Relaxed point defects in Sc2Rh3Si5 (P4/mnc)

Each is one defect in a periodic cell, named by the atoms that it adds and removes. Nearby atoms may have rearranged, and its site needn't be the most stable one. Unless it was free, the lattice is the bulk crystal's, which may come from another functional.

One interstitial H atom (HRh12Sc8Si20), relaxed in r2SCAN with the lattice free:
41
Lattice="-0.0006 -0.0038 5.4782 10.499 0.0066 -0.0012 0.0066 10.5126 -0.0073" pbc="T T T"
Si 5.269 5.241 1.146
Si 7.044 8.576 1.227
Si 8.695 3.383 1.367
Rh 0.042 5.22 1.357
Rh 5.275 10.507 1.353
Si 3.339 1.717 1.528
Si 1.787 7.142 1.486
Si 0.03 10.471 1.554
Sc 8.083 0.733 2.728
Si 5.58 1.904 2.718
Sc 0.733 2.424 2.731
Rh 3.932 3.748 2.699
Rh 6.771 3.902 2.722
Si 1.952 4.926 2.719
Si 8.625 5.533 2.723
Rh 3.787 6.576 2.719
Rh 6.635 6.751 2.723
Sc 9.779 8.019 2.723
Si 5.002 8.585 2.722
Sc 2.485 9.756 2.729
Si 0.031 10.47 3.891
Si 3.38 1.754 3.986
Si 1.789 7.136 3.963
Si 8.695 3.379 4.08
Rh 0.042 5.216 4.09
Rh 5.278 10.512 4.092
Si 7.044 8.575 4.217
Si 5.267 5.239 4.288
H 4.086 2.647 5.414
Si 7.19 0.276 5.469
Rh 1.535 1.319 5.464
Rh 9.195 1.462 5.468
Sc 6.076 2.793 5.459
Si 0.321 3.307 5.466
Sc 2.875 4.309 5.452
Sc 7.745 5.878 5.461
Si 10.242 7.133 5.461
Sc 4.528 7.699 5.459
Rh 1.388 8.959 5.463
Rh 9.033 9.143 5.462
Si 3.371 10.197 5.462
